Relaxed point defects in La3Pd3Cu2 (P-62m)

Each is one defect in a periodic cell, named by the atoms that it adds and removes. Nearby atoms may have rearranged, and its site needn't be the most stable one. Unless it was free, the lattice is the bulk crystal's, which may come from another functional.

One Pd vacancy (Cu12La18Pd17), relaxed in r2SCAN:
47
Lattice="3.5277 -6.1101 8.1821 -7.0553 0 8.1821 -3.5277 -6.1101 -8.1821" pbc="T T T"
Pd -2.68 -7.609 -4.035
Pd -5.287 -6.11 -4.007
Pd -2.68 -4.611 -4.035
La -8.212 -6.11 -2.073
La -1.229 -10.112 -2.047
La -4.761 -8.2 -1.989
La -1.069 -6.11 -2.015
La -4.761 -4.021 -1.989
La -1.229 -2.108 -2.047
Pd -2.485 -7.868 0.005
Pd -2.485 -4.353 0.005
La -4.759 -8.205 1.991
La -1.061 -6.11 2.021
La -4.759 -4.015 1.991
La -1.218 -10.126 2.081
La -8.23 -6.11 2.091
La -1.218 -2.094 2.081
Pd -2.666 -7.616 4.038
Pd -5.283 -6.11 3.999
Pd -2.666 -4.605 4.038
Cu -3.529 -10.173 4.079
Cu -0.018 -8.165 4.116
Cu -7.062 -8.134 4.082
Cu -7.062 -4.086 4.082
Cu -0.018 -4.055 4.116
Cu -3.529 -2.047 4.079
La -4.719 -8.195 6.074
La -1.124 -6.11 6.096
La -4.719 -4.025 6.074
Pd -6.217 -10.744 8.188
Cu -3.627 -10.124 8.179
Cu -6.93 -8.18 8.179
Cu -0.026 -8.069 8.185
Pd -2.666 -7.609 8.172
Pd -5.216 -6.11 8.166
Pd 1.794 -6.11 8.196
Pd -2.666 -4.611 8.172
Cu -0.026 -4.151 8.185
Cu -6.93 -4.04 8.179
Cu -3.627 -2.096 8.179
Pd -6.217 -1.476 8.188
La -1.119 -6.11 10.245
La -4.731 -8.204 10.255
La -4.731 -4.016 10.255
Pd -2.657 -7.637 12.268
Pd -5.283 -6.11 12.282
Pd -2.657 -4.583 12.268
